Relaxed structures from a DFT study of an interstitial O2 molecule in amorphous Ga-Zn oxide (Ga:Zn = 1:5)

They can include metastable forms and reference structures, such as a clean host or a free molecule. Learned potentials proposed many of the starting structures, and made any amorphous part.

A periodic cell (Ga12O80Zn60, net moment 2 μB), relaxed in r2SCAN:
152
Lattice="12.4306 0 0 0 12.4306 0 0 0 12.4306" pbc="T T T"
O 6.193 6.519 0.152
O 4.745 3.216 0.25
Zn 4.849 5.217 0.718
Ga 7.602 7.532 0.72
Zn 5.88 1.723 0.826
O 9.164 6.579 0.792
O 5.535 10.37 0.879
Zn 0.39 1.537 0.962
Zn 3.169 2.399 0.979
Ga 3.961 11.311 1.016
Zn 10.121 2.955 1.128
O 7.4 4.06 1.096
Zn 0.488 7.132 1.129
O 0.86 9.065 1.16
Zn 10.109 12.009 1.347
O 4.256 0.698 1.434
O 9.985 9.989 1.572
O 11.857 0.168 1.928
O 1.625 2.7 2.05
O 3.819 7.873 1.994
O 7.298 4.761 2.088
O 11.168 4.24 2.232
Zn 11.691 9.427 2.218
Zn 10.308 6.033 2.253
O 7.314 8.463 2.299
Zn 5.347 9.046 2.349
O 8.409 12.038 2.318
Zn 0.654 4.33 2.487
O 4.504 4.935 2.546
O 1.624 6.012 2.52
Zn 2.318 9.087 2.484
O 11.59 7.434 2.642
O 3.15 10.829 2.581
O 6.312 1.914 2.808
Zn 8.368 10.147 2.774
O 9.138 2.567 2.873
Ga 3.454 6.394 2.98
Zn 4.806 0.704 3.239
Ga 7.997 1.132 3.2
Zn 5.522 3.617 3.523
Ga 12.257 12.373 3.703
O 9.098 6.034 3.812
Zn 7.94 7.558 3.905
O 12.028 10.503 3.941
Zn 2.036 2.332 3.964
Zn 8.624 4.128 3.991
Zn 0.459 6.953 3.977
Zn 11.058 2.836 4.065
O 5.315 9.637 4.185
O 1.472 0.54 4.264
O 1.773 8.315 4.295
O 0.535 3.566 4.418
O 3.85 3.011 4.531
Zn 3.825 10.796 4.455
O 10.956 0.935 4.567
O 8.761 9.266 4.673
O 4.006 6.548 4.765
Zn 10.511 9.756 4.84
O 6.893 3.993 4.898
O 4.867 0.13 4.996
O 7.894 0.484 4.962
O 10.119 3.981 5.384
Zn 10.226 5.931 5.401
Zn 5.202 8.186 5.355
Zn 0.925 9.666 5.417
Zn 3.941 4.721 5.511
O 6.927 7.279 5.569
O 12.199 6.177 5.656
Zn 9.644 0.521 5.864
O 2.502 10.75 5.854
Ga 6.452 0.099 6.011
Zn 4.435 1.92 6.002
Ga 0.656 4.513 5.973
Zn 2.602 7.24 6.008
Zn 1.768 0.101 6.141
Zn 6.599 5.512 6.14
O 2.288 5.207 6.424
O 11.585 9.462 6.421
Zn 7.7 3.039 6.509
Zn 8.327 8.271 6.559
O 6.175 1.804 6.901
O 9.806 7.05 6.935
O 2.88 1.49 6.979
O 0.117 0.017 7.123
O 9.244 2.014 7.057
Zn 11.767 7.653 7.122
O 4.381 8.288 7.117
Zn 10.529 3.431 7.247
O 1.546 8.346 7.182
O 4.961 4.82 7.264
O 0.131 3.479 7.427
Zn 3.07 9.724 7.394
Zn 11.351 11.08 7.387
O 6.382 11.352 7.361
O 7.865 4.787 7.521
O 9.53 11.657 7.606
Zn 0.121 1.564 8.194
Zn 3.249 4.9 8.206
O 7.641 8.845 8.312
Zn 7.956 10.75 8.316
Zn 9.4 5.753 8.375
Zn 5.659 8.252 8.489
Zn 9.547 0.949 8.641
Ga 3.275 1.471 8.728
Zn 6.363 5.001 8.751
Zn 6.324 1.867 8.865
Zn 0.086 4.965 8.922
O 12.027 6.989 8.939
O 3.515 10.752 8.939
O 10.57 4.34 8.979
Zn 1.5 7.725 9.002
Zn 5.287 11.52 8.979
O 1.966 5.842 9.199
O 4.792 0.887 9.48
O 1.611 1.131 9.493
O 3.188 3.249 9.527
O 11.136 1.451 9.568
O 6.33 6.735 9.557
O 8.007 1.27 9.717
O 6.295 3.53 10.002
Zn 7.956 7.855 9.989
O 9.514 6.684 10.197
O 6.91 11.147 10.222
O 4.927 8.846 10.488
Ga 3.325 9.791 10.503
Ga 1.659 2.693 10.559
Zn 10.975 3.156 10.648
Ga 11.303 7.311 10.601
O 1.826 8.775 10.568
O 0.44 3.98 10.66
Zn 4.554 3.775 10.837
Zn 7.8 2.834 11.045
Ga 7.882 0.016 11.13
Zn 1.78 5.749 11.138
Zn 5.038 6.974 11.068
Zn 1.838 12.335 11.121
Zn 11.177 0.274 11.17
O 11.115 9.002 11.159
O 0.183 11.531 11.406
O 3.714 5.559 11.506
Zn 6.233 9.894 11.607
Zn 9.227 5.521 11.687
O 7.886 8.778 11.749
Zn 0.458 9.68 11.736
O 9.491 11.752 11.741
O 9.351 3.687 11.759
O 0.095 6.491 11.801
O 3.204 11.138 11.779
O 1.947 1.675 12.053
Zn 9.627 9.74 12.078
O 7.392 1.341 12.284
O 11.237 1.938 12.336

A periodic cell (Ga12O80Zn60, net moment 2 μB), relaxed in HSE06:
152
Lattice="12.4306 0 0 0 12.4306 0 0 0 12.4306" pbc="T T T"
O 6.185 6.525 0.166
O 4.732 3.215 0.258
Zn 4.819 5.225 0.723
Ga 7.6 7.531 0.719
Zn 5.872 1.721 0.818
O 9.15 6.566 0.785
O 5.532 10.363 0.879
Zn 0.389 1.523 0.968
Zn 3.167 2.364 0.977
Ga 3.963 11.3 1.011
Zn 10.134 2.97 1.122
O 7.388 4.091 1.089
Zn 0.484 7.144 1.12
O 0.855 9.071 1.154
O 4.265 0.681 1.431
Zn 10.101 12.003 1.355
O 9.984 9.989 1.569
O 11.854 0.158 1.936
O 7.305 4.797 2.046
O 3.813 7.866 1.999
O 1.626 2.691 2.05
O 11.175 4.247 2.226
Zn 10.302 6.039 2.249
Zn 11.693 9.432 2.222
O 7.316 8.456 2.296
Zn 5.344 9.04 2.349
O 8.409 12.041 2.335
Zn 0.662 4.324 2.483
O 1.626 6.01 2.513
Zn 2.318 9.086 2.474
O 4.512 4.948 2.556
O 11.589 7.436 2.629
O 3.157 10.826 2.575
O 6.319 1.915 2.8
Zn 8.373 10.142 2.775
O 9.135 2.576 2.869
Ga 3.45 6.394 2.986
Zn 4.849 0.679 3.225
Ga 8.005 1.141 3.201
Zn 5.51 3.607 3.532
Ga 12.25 12.368 3.708
O 9.102 6.033 3.81
Zn 7.946 7.561 3.906
O 12.018 10.503 3.947
Zn 2.027 2.33 3.965
Zn 8.637 4.125 4.015
Zn 0.461 6.955 3.958
Zn 11.066 2.838 4.069
O 5.304 9.622 4.186
O 1.456 0.542 4.273
O 1.763 8.317 4.292
O 0.541 3.574 4.418
O 3.847 3.016 4.543
Zn 3.825 10.788 4.455
O 10.954 0.936 4.564
O 8.77 9.268 4.67
O 3.99 6.546 4.768
O 6.896 3.993 4.893
Zn 10.518 9.75 4.869
O 4.885 0.124 4.988
O 7.89 0.499 4.963
O 10.137 3.986 5.389
Zn 10.235 5.933 5.39
Zn 5.203 8.174 5.361
Zn 0.931 9.664 5.426
Zn 3.925 4.725 5.523
O 12.206 6.182 5.645
O 6.929 7.273 5.565
Zn 9.64 0.54 5.863
O 2.505 10.753 5.856
Ga 6.457 0.108 6.016
Zn 4.429 1.896 5.99
Ga 0.647 4.517 5.971
Zn 2.59 7.239 6.006
Zn 1.759 0.098 6.147
Zn 6.603 5.506 6.137
O 2.274 5.207 6.429
O 11.592 9.468 6.44
Zn 7.687 3.041 6.517
Zn 8.32 8.259 6.56
O 6.169 1.805 6.905
O 9.806 7.047 6.925
O 2.887 1.48 6.986
O 0.111 0.014 7.132
O 9.241 2.023 7.059
Zn 11.761 7.651 7.119
O 4.393 8.296 7.121
O 1.557 8.355 7.184
Zn 10.531 3.434 7.251
O 4.954 4.833 7.267
O 0.13 3.482 7.421
Zn 3.082 9.727 7.39
Zn 11.358 11.073 7.43
O 6.39 11.372 7.368
O 7.861 4.79 7.525
O 9.537 11.656 7.614
Zn 0.123 1.558 8.202
Zn 3.233 4.889 8.204
O 7.647 8.849 8.31
Zn 7.954 10.753 8.316
Zn 9.404 5.757 8.371
Zn 5.661 8.253 8.499
Zn 9.54 0.953 8.635
Ga 3.273 1.479 8.73
Zn 6.358 5.002 8.748
Zn 6.318 1.866 8.873
Zn 0.084 4.962 8.926
O 12.026 6.995 8.934
O 3.53 10.74 8.945
O 10.574 4.349 8.975
Zn 1.495 7.724 8.996
Zn 5.289 11.53 8.985
O 1.96 5.844 9.199
O 4.784 0.892 9.477
O 1.616 1.137 9.493
O 3.186 3.247 9.537
O 11.129 1.452 9.565
O 6.335 6.735 9.56
O 8.004 1.263 9.715
O 6.296 3.533 10.002
Zn 7.958 7.858 9.99
O 9.521 6.692 10.192
O 6.907 11.151 10.235
O 4.924 8.841 10.496
Ga 3.328 9.786 10.504
Ga 1.661 2.687 10.563
Zn 10.981 3.152 10.648
Ga 11.307 7.322 10.59
O 1.828 8.781 10.556
O 0.449 3.974 10.661
Zn 4.558 3.767 10.846
Zn 7.806 2.825 11.038
Ga 7.882 0.017 11.129
Zn 1.776 5.746 11.129
Zn 5.048 6.969 11.074
O 11.111 9.007 11.145
Zn 1.84 12.33 11.119
Zn 11.177 0.279 11.171
O 0.183 11.533 11.388
O 3.713 5.556 11.503
Zn 6.233 9.887 11.609
O 9.353 3.691 11.748
Zn 9.244 5.525 11.672
Zn 0.458 9.684 11.722
O 9.487 11.758 11.74
O 0.089 6.498 11.792
O 7.888 8.774 11.752
O 3.203 11.129 11.78
O 1.943 1.669 12.05
Zn 9.63 9.744 12.076
O 7.378 1.338 12.271
O 11.243 1.934 12.342

A periodic cell (Ga12O80Zn60, charge -1, net moment 1 μB), relaxed in r2SCAN:
152
Lattice="12.4306 0 0 0 12.4306 0 0 0 12.4306" pbc="T T T"
O 6.332 6.349 0.031
O 4.712 3.159 0.145
Zn 4.981 5.097 0.629
Zn 5.814 1.654 0.7
O 9.188 6.538 0.745
Ga 7.626 7.483 0.666
Zn 0.372 1.499 0.854
Zn 3.139 2.334 0.88
O 5.529 10.388 0.878
Zn 10.101 2.968 1.021
Ga 3.921 11.273 0.999
Zn 0.517 7.175 1.054
O 0.889 9.099 1.138
Zn 10.122 11.988 1.336
O 4.204 0.662 1.387
O 9.995 9.963 1.532
O 11.981 12.417 1.74
O 1.612 2.662 1.966
O 3.849 7.908 1.957
O 11.256 4.23 2.15
Zn 10.361 6.024 2.176
O 7.293 8.407 2.228
Zn 11.712 9.445 2.209
Zn 0.773 4.364 2.343
Zn 5.373 9.07 2.343
O 1.686 6.049 2.432
O 8.477 12.022 2.435
O 4.593 4.955 2.457
Zn 2.327 9.085 2.496
O 6.23 1.929 2.646
O 8.972 2.685 2.582
O 11.635 7.422 2.573
O 3.177 10.818 2.606
Zn 8.445 10.066 2.771
Ga 3.519 6.391 2.889
Ga 7.935 1.221 3.024
Zn 4.826 0.656 3.184
Zn 5.537 3.606 3.44
Ga 12.352 12.385 3.54
O 9.122 5.947 3.701
Zn 8.589 4.091 3.846
Zn 7.938 7.44 3.801
Zn 2.072 2.347 3.906
Zn 11.227 3.09 3.861
Zn 0.478 6.946 3.93
O 12.066 10.546 3.912
O 11.112 1.193 4.147
O 1.538 0.546 4.192
O 5.354 9.623 4.185
O 0.688 3.699 4.334
O 1.764 8.324 4.29
O 3.889 2.992 4.489
O 8.909 9.024 4.481
Zn 3.885 10.8 4.487
O 4.017 6.522 4.691
O 6.887 4.028 4.788
O 5.058 0.076 4.937
O 7.848 1.119 4.89
Zn 10.553 9.799 4.867
O 10.115 3.913 5.298
Zn 10.192 5.881 5.343
Zn 5.222 8.123 5.291
Zn 9.794 0.99 5.432
Zn 0.928 9.676 5.444
Zn 3.963 4.698 5.472
O 6.948 7.241 5.496
O 12.175 6.178 5.606
O 9.518 11.436 5.713
O 2.522 10.775 5.85
Zn 4.49 1.812 5.91
Ga 0.69 4.553 5.943
Ga 6.666 0.124 5.997
Zn 2.63 7.255 5.956
O 8.268 11.064 5.992
Zn 1.664 0.089 6.09
Zn 6.643 5.477 6.092
Zn 7.736 2.934 6.335
O 2.32 5.244 6.392
Zn 8.332 8.317 6.44
O 11.621 9.477 6.455
O 12.352 0.016 6.939
O 2.903 1.42 6.87
O 6.184 1.821 6.895
O 9.771 7.027 6.86
O 9.33 1.915 7.043
O 4.387 8.283 7.048
Zn 11.708 7.651 7.081
Zn 10.529 3.419 7.207
O 4.974 4.849 7.221
O 1.59 8.356 7.155
O 0.14 3.481 7.353
O 7.898 4.694 7.436
Zn 3.093 9.729 7.38
Zn 11.206 11.045 7.523
O 6.4 11.527 7.498
Zn 0.058 1.504 8.103
Zn 3.268 4.942 8.162
O 7.594 8.808 8.223
Zn 9.381 5.742 8.307
Zn 5.669 8.175 8.402
Zn 7.921 10.721 8.43
Zn 9.544 0.838 8.617
Ga 3.265 1.491 8.621
O 9.704 11.345 8.606
Zn 6.405 4.934 8.677
Zn 6.327 1.819 8.832
O 10.575 4.355 8.915
Zn 0.088 4.957 8.875
O 12.013 6.99 8.896
Zn 1.479 7.729 8.956
O 3.513 10.703 8.967
Zn 5.242 11.553 9.047
O 1.959 5.844 9.161
O 1.593 1.109 9.361
O 3.137 3.254 9.426
O 4.733 0.933 9.489
O 11.143 1.49 9.521
O 6.347 6.682 9.482
O 8.005 1.275 9.712
Zn 7.953 7.856 9.91
O 6.277 3.51 9.966
O 9.501 6.675 10.137
O 6.839 11.153 10.296
Ga 1.609 2.657 10.449
O 4.933 8.777 10.51
Ga 3.329 9.709 10.514
Zn 10.943 3.155 10.589
O 0.424 3.966 10.608
Ga 11.3 7.273 10.574
O 1.823 8.705 10.568
Zn 4.511 3.74 10.734
Zn 7.753 2.811 11.043
Zn 5.087 6.895 11.014
Zn 1.85 12.29 10.993
Ga 7.906 0.001 11.106
Zn 11.152 0.225 11.056
Zn 1.808 5.746 11.097
O 11.126 8.932 11.215
O 0.181 11.483 11.176
O 3.739 5.523 11.46
Zn 9.125 5.518 11.609
Zn 6.219 9.854 11.625
O 9.303 3.693 11.706
O 7.883 8.742 11.699
Zn 0.458 9.684 11.705
O 0.114 6.454 11.762
O 3.163 11.08 11.768
O 9.493 11.75 11.779
O 1.926 1.631 11.937
Zn 9.622 9.736 12.03
O 7.408 1.306 12.294
O 11.209 1.911 12.273

A periodic cell (Ga12O80Zn60, charge -1, net moment 1 μB), relaxed in HSE06:
152
Lattice="12.4306 0 0 0 12.4306 0 0 0 12.4306" pbc="T T T"
O 6.332 6.348 0.04
O 4.706 3.159 0.156
Zn 4.968 5.1 0.634
Zn 5.817 1.665 0.704
O 9.173 6.53 0.749
Ga 7.622 7.481 0.671
Zn 0.369 1.498 0.863
Zn 3.14 2.302 0.88
O 5.528 10.383 0.878
Zn 10.099 2.984 1.014
Zn 0.52 7.184 1.047
Ga 3.928 11.268 0.995
O 0.887 9.104 1.132
Zn 10.11 11.982 1.344
O 4.217 0.649 1.386
O 9.995 9.964 1.531
O 11.969 12.425 1.754
O 1.617 2.661 1.966
O 3.843 7.904 1.959
O 11.257 4.232 2.15
Zn 10.358 6.03 2.176
O 7.29 8.4 2.228
Zn 11.715 9.449 2.209
Zn 0.774 4.358 2.342
Zn 5.367 9.068 2.345
O 1.687 6.045 2.425
O 4.599 4.97 2.465
Zn 2.328 9.089 2.49
O 8.471 12.023 2.45
O 6.237 1.929 2.646
O 8.972 2.683 2.579
O 11.637 7.422 2.559
O 3.19 10.818 2.601
Zn 8.452 10.054 2.775
Ga 3.514 6.394 2.892
Ga 7.939 1.226 3.028
Zn 4.856 0.643 3.178
Zn 5.532 3.605 3.441
Ga 12.345 12.384 3.548
O 9.123 5.947 3.697
Zn 8.59 4.093 3.842
Zn 7.939 7.44 3.803
Zn 2.063 2.349 3.906
Zn 11.23 3.092 3.863
Zn 0.479 6.947 3.914
O 12.064 10.545 3.912
O 1.526 0.55 4.198
O 11.116 1.196 4.159
O 5.345 9.609 4.187
O 0.687 3.706 4.334
O 1.758 8.322 4.287
O 3.888 2.998 4.493
O 8.928 9.008 4.478
Zn 3.888 10.795 4.488
O 4.003 6.522 4.69
O 6.889 4.034 4.781
O 5.065 0.076 4.938
O 7.839 1.136 4.891
Zn 10.561 9.798 4.885
O 10.113 3.912 5.296
Zn 10.193 5.878 5.336
Zn 5.221 8.114 5.298
Zn 9.783 1.009 5.426
Zn 0.934 9.673 5.448
Zn 3.947 4.705 5.477
O 6.946 7.235 5.495
O 12.175 6.179 5.594
O 9.473 11.441 5.642
Zn 4.484 1.807 5.903
Ga 0.681 4.558 5.939
O 2.525 10.775 5.85
O 8.256 11.08 5.916
Ga 6.661 0.145 6.007
Zn 2.622 7.258 5.956
Zn 1.674 0.09 6.091
Zn 6.642 5.47 6.091
Zn 7.733 2.941 6.337
O 2.307 5.245 6.393
Zn 8.33 8.296 6.441
O 11.624 9.477 6.468
O 2.909 1.424 6.88
O 6.178 1.834 6.895
O 9.771 7.015 6.858
O 12.374 0.009 6.961
O 9.33 1.92 7.043
Zn 11.697 7.646 7.079
O 4.394 8.284 7.054
Zn 10.531 3.418 7.207
O 4.965 4.858 7.219
O 1.597 8.366 7.158
O 0.137 3.486 7.344
O 7.892 4.698 7.441
Zn 3.099 9.73 7.378
O 6.429 11.557 7.507
Zn 11.245 11.036 7.557
Zn 0.066 1.499 8.116
Zn 3.25 4.927 8.157
O 7.597 8.804 8.225
Zn 9.382 5.739 8.312
Zn 5.67 8.176 8.412
Zn 7.918 10.711 8.458
Zn 9.544 0.838 8.614
Ga 3.266 1.498 8.627
O 9.701 11.347 8.571
Zn 6.394 4.931 8.674
Zn 6.329 1.815 8.835
O 10.578 4.357 8.911
Zn 0.085 4.954 8.878
O 12.008 6.993 8.894
Zn 1.47 7.725 8.952
O 3.533 10.692 8.969
Zn 5.251 11.563 9.039
O 1.954 5.845 9.157
O 1.603 1.115 9.368
O 3.138 3.253 9.437
O 4.731 0.938 9.485
O 11.141 1.49 9.52
O 6.347 6.679 9.484
O 8.007 1.267 9.713
Zn 7.95 7.849 9.916
O 6.278 3.51 9.965
O 9.505 6.674 10.141
O 6.839 11.155 10.309
Ga 1.614 2.652 10.456
O 4.93 8.772 10.52
Ga 3.335 9.71 10.514
Zn 10.948 3.153 10.588
O 0.435 3.961 10.607
Ga 11.302 7.277 10.569
O 1.827 8.719 10.551
Zn 4.518 3.731 10.746
Zn 7.759 2.802 11.036
Zn 5.094 6.891 11.023
Zn 1.851 12.288 10.999
Ga 7.907 0.003 11.108
Zn 11.155 0.233 11.066
Zn 1.807 5.738 11.087
O 11.123 8.933 11.201
O 0.183 11.488 11.172
O 3.742 5.518 11.459
Zn 9.121 5.521 11.613
Zn 6.22 9.848 11.626
O 9.302 3.697 11.696
O 7.884 8.736 11.704
Zn 0.458 9.683 11.69
O 0.114 6.461 11.754
O 3.166 11.075 11.769
O 9.49 11.753 11.778
O 1.922 1.628 11.938
Zn 9.625 9.736 12.032
O 7.399 1.305 12.284
O 11.213 1.916 12.277

A periodic cell (Ga12O80Zn60, charge -2), relaxed in r2SCAN:
152
Lattice="12.4306 0 0 0 12.4306 0 0 0 12.4306" pbc="T T T"
O 11.002 1.791 0.164
O 4.693 3.17 0.153
Zn 5.137 5.083 0.621
Zn 5.776 1.635 0.706
O 9.312 6.571 0.729
Ga 7.692 7.42 0.72
Zn 0.351 1.58 0.903
Zn 3.109 2.362 0.887
O 5.501 10.455 0.936
Ga 3.862 11.284 1.035
Zn 10.355 12.348 0.977
Zn 10.024 3.118 1.142
Zn 0.501 7.146 1.142
O 0.937 9.064 1.126
O 4.158 0.682 1.4
O 10.219 10.236 1.397
O 12.231 12.371 1.733
O 3.828 7.921 1.943
O 1.614 2.751 1.992
O 8.65 12.312 2.143
O 7.017 8.077 2.23
Zn 11.803 9.57 2.201
O 11.222 4.301 2.266
Zn 10.36 6.125 2.262
Zn 0.728 4.413 2.432
O 4.697 5.028 2.436
Zn 5.365 9.091 2.363
O 1.713 6.059 2.532
Zn 2.334 9.081 2.523
O 11.674 7.499 2.646
O 3.105 10.849 2.638
O 6.196 1.951 2.664
O 8.897 2.824 2.707
Zn 8.835 10.548 2.747
Ga 3.568 6.412 2.908
Ga 7.927 1.292 3.004
Zn 4.771 0.692 3.201
Zn 5.548 3.65 3.46
Ga 12.417 12.407 3.545
O 9.114 6.086 3.784
Zn 7.957 7.645 3.832
Zn 2.067 2.414 3.933
Zn 8.574 4.246 3.931
O 12.181 10.569 3.941
Zn 11.179 3.071 3.953
Zn 0.496 6.992 4.011
O 9.091 9.181 3.979
O 11.087 1.155 4.146
O 1.579 0.61 4.242
O 5.29 9.675 4.196
O 1.826 8.338 4.347
O 0.649 3.71 4.407
O 3.889 3.069 4.498
Zn 3.813 10.834 4.505
O 4.093 6.55 4.712
O 7.815 0.762 4.8
Zn 10.616 9.757 4.85
O 6.86 4.092 4.852
O 4.943 0.124 4.961
O 10.106 4.01 5.335
Zn 5.272 8.203 5.332
Zn 9.729 0.723 5.384
Zn 10.185 5.979 5.409
Zn 3.993 4.746 5.53
Zn 0.957 9.701 5.468
O 7.053 7.433 5.599
O 12.171 6.215 5.677
Zn 4.455 1.881 5.929
O 2.518 10.813 5.932
O 9.736 11.244 5.877
Ga 6.562 0.094 5.987
Ga 0.677 4.583 6.011
Zn 2.687 7.287 5.974
Zn 1.673 0.145 6.132
Zn 6.725 5.629 6.085
O 8.47 10.615 6.319
Zn 7.728 3.008 6.392
O 2.318 5.286 6.42
O 11.67 9.41 6.448
Zn 8.388 8.542 6.61
O 6.19 1.85 6.839
O 2.885 1.508 6.914
O 9.301 1.9 6.897
O 9.725 7.113 6.934
O 12.371 0.068 6.964
O 4.435 8.321 7.088
Zn 10.51 3.421 7.182
Zn 11.677 7.642 7.173
O 1.647 8.356 7.212
O 4.928 4.894 7.28
O 0.134 3.493 7.407
O 7.869 4.745 7.431
Zn 3.105 9.737 7.436
Zn 11.171 11.075 7.375
O 6.379 11.582 7.52
Zn 0.029 1.546 8.145
Zn 3.213 4.956 8.213
Zn 9.362 5.752 8.354
Zn 5.727 8.243 8.436
O 7.594 8.919 8.409
Zn 8.014 10.831 8.357
Zn 9.494 0.948 8.529
Ga 3.219 1.521 8.674
Zn 6.366 4.951 8.666
Zn 6.275 1.815 8.793
O 9.849 11.419 8.751
O 10.472 4.292 8.891
Zn 1.436 7.648 8.937
Zn 12.411 4.883 9.041
O 11.97 6.94 8.975
O 3.53 10.617 9.069
Zn 5.233 11.529 9.095
O 1.902 5.77 9.28
O 1.561 1.11 9.404
O 6.422 6.707 9.445
O 4.705 0.928 9.476
O 11.096 1.387 9.55
O 3.078 3.264 9.513
O 7.966 1.293 9.652
O 6.227 3.512 9.939
Zn 8.017 7.902 9.987
O 9.459 6.606 10.219
O 6.779 11.176 10.334
Zn 11.009 11.95 10.347
Ga 1.539 2.666 10.503
O 4.99 8.756 10.648
Ga 3.357 9.627 10.615
O 0.182 3.777 10.666
Ga 11.247 7.166 10.684
O 1.953 8.44 10.665
Zn 10.842 2.886 10.783
Zn 4.482 3.785 10.755
O 0.211 11.247 10.917
Zn 7.706 2.82 11.015
Zn 5.284 6.873 11.019
Zn 1.758 12.271 11.036
Ga 7.881 0.021 11.066
Zn 2.037 6.261 11.173
O 11.103 8.874 11.21
O 3.873 5.627 11.506
O 9.473 11.712 11.611
Zn 8.778 5.478 11.663
Zn 0.475 9.541 11.705
Zn 6.252 9.9 11.712
O 9.24 3.673 11.756
O 0.181 6.453 11.821
O 7.882 8.743 11.799
O 3.063 11.021 11.829
O 1.871 1.608 11.978
Zn 9.628 9.732 12.07
O 7.333 1.318 12.233
O 6.681 6.07 12.292

A periodic cell (Ga12O80Zn60, charge -2), relaxed in HSE06:
152
Lattice="12.4306 0 0 0 12.4306 0 0 0 12.4306" pbc="T T T"
O 11.001 1.798 0.173
O 4.684 3.169 0.163
Zn 5.116 5.085 0.627
Zn 5.781 1.647 0.711
O 9.299 6.566 0.736
Ga 7.685 7.416 0.724
Zn 0.347 1.575 0.91
Zn 3.107 2.328 0.885
O 5.502 10.447 0.937
Ga 3.872 11.277 1.029
Zn 10.344 12.35 0.985
Zn 10.016 3.128 1.138
Zn 0.502 7.159 1.135
O 0.935 9.073 1.121
O 4.172 0.669 1.396
O 10.214 10.239 1.392
O 12.218 12.379 1.747
O 3.824 7.917 1.948
O 1.619 2.748 1.99
O 7.025 8.084 2.229
Zn 11.802 9.579 2.196
O 8.641 12.316 2.151
O 11.221 4.3 2.264
Zn 10.36 6.128 2.261
Zn 0.728 4.406 2.429
O 4.696 5.038 2.444
Zn 5.364 9.084 2.367
O 1.711 6.056 2.523
Zn 2.336 9.085 2.517
O 11.674 7.5 2.632
O 3.119 10.849 2.632
O 6.203 1.95 2.667
O 8.891 2.827 2.704
Zn 8.824 10.538 2.729
Ga 3.56 6.414 2.912
Ga 7.933 1.296 3.011
Zn 4.799 0.678 3.193
Zn 5.541 3.65 3.463
Ga 12.407 12.41 3.553
O 9.115 6.091 3.779
Zn 7.97 7.66 3.832
Zn 2.058 2.417 3.932
Zn 8.575 4.254 3.922
O 12.18 10.573 3.939
Zn 11.175 3.069 3.956
Zn 0.495 6.993 3.994
O 9.103 9.192 3.978
O 1.564 0.617 4.248
O 11.077 1.152 4.155
O 5.284 9.666 4.2
O 1.82 8.335 4.343
O 0.644 3.713 4.404
O 3.886 3.076 4.502
Zn 3.815 10.829 4.505
O 4.082 6.551 4.711
O 7.812 0.755 4.8
O 6.864 4.096 4.844
Zn 10.622 9.777 4.855
O 4.947 0.126 4.96
O 10.097 4.009 5.331
Zn 5.277 8.199 5.34
Zn 9.72 0.711 5.395
Zn 10.187 5.974 5.4
Zn 3.979 4.755 5.534
Zn 0.961 9.696 5.471
O 7.056 7.429 5.594
O 12.17 6.213 5.663
Zn 4.445 1.878 5.922
O 2.52 10.813 5.932
O 9.725 11.23 5.903
Ga 6.554 0.122 5.992
Ga 0.669 4.585 6.004
Zn 2.679 7.289 5.971
Zn 1.676 0.143 6.133
Zn 6.728 5.625 6.079
O 8.499 10.59 6.326
Zn 7.73 3.018 6.394
O 2.304 5.287 6.417
O 11.676 9.407 6.45
Zn 8.381 8.52 6.626
O 6.184 1.868 6.834
O 2.888 1.509 6.923
O 9.3 1.9 6.901
O 9.728 7.103 6.928
O 12.38 0.063 6.975
O 4.447 8.324 7.093
Zn 10.513 3.418 7.175
Zn 11.668 7.637 7.164
O 1.658 8.362 7.216
O 4.918 4.899 7.279
O 0.132 3.492 7.393
O 7.862 4.751 7.434
Zn 3.112 9.737 7.433
Zn 11.183 11.069 7.383
O 6.407 11.619 7.526
Zn 0.037 1.539 8.152
Zn 3.194 4.941 8.205
Zn 8.026 10.823 8.348
Zn 9.362 5.753 8.355
O 7.591 8.917 8.418
Zn 9.498 0.954 8.537
Zn 5.721 8.245 8.459
Ga 3.219 1.527 8.677
Zn 6.354 4.951 8.661
Zn 6.277 1.814 8.791
O 9.854 11.426 8.752
O 10.478 4.302 8.873
Zn 1.428 7.646 8.933
Zn 12.407 4.878 9.04
O 11.967 6.948 8.97
O 3.555 10.606 9.068
Zn 5.247 11.539 9.095
O 1.896 5.77 9.274
O 1.57 1.113 9.408
O 4.703 0.933 9.466
O 3.076 3.261 9.522
O 6.419 6.702 9.451
O 11.099 1.393 9.552
O 7.965 1.288 9.652
O 6.227 3.514 9.936
Zn 8.011 7.896 9.995
O 9.464 6.609 10.22
O 6.776 11.18 10.348
Zn 11.007 11.955 10.35
Ga 1.541 2.66 10.505
Ga 3.365 9.627 10.612
O 0.191 3.772 10.664
Ga 11.25 7.173 10.674
O 1.961 8.446 10.654
O 4.989 8.75 10.654
Zn 10.856 2.878 10.801
Zn 4.488 3.774 10.763
O 0.214 11.248 10.909
Zn 7.707 2.811 11.008
Zn 5.289 6.867 11.029
Zn 1.761 12.264 11.036
Ga 7.881 0.022 11.064
Zn 2.038 6.261 11.158
O 11.102 8.874 11.202
O 3.874 5.621 11.503
O 9.47 11.717 11.61
O 9.236 3.676 11.746
Zn 8.79 5.483 11.668
Zn 0.477 9.538 11.69
Zn 6.255 9.894 11.713
O 0.18 6.463 11.813
O 7.883 8.737 11.806
O 3.072 11.016 11.826
O 1.862 1.603 11.976
Zn 9.631 9.734 12.066
O 7.323 1.315 12.221
O 6.671 6.073 12.307
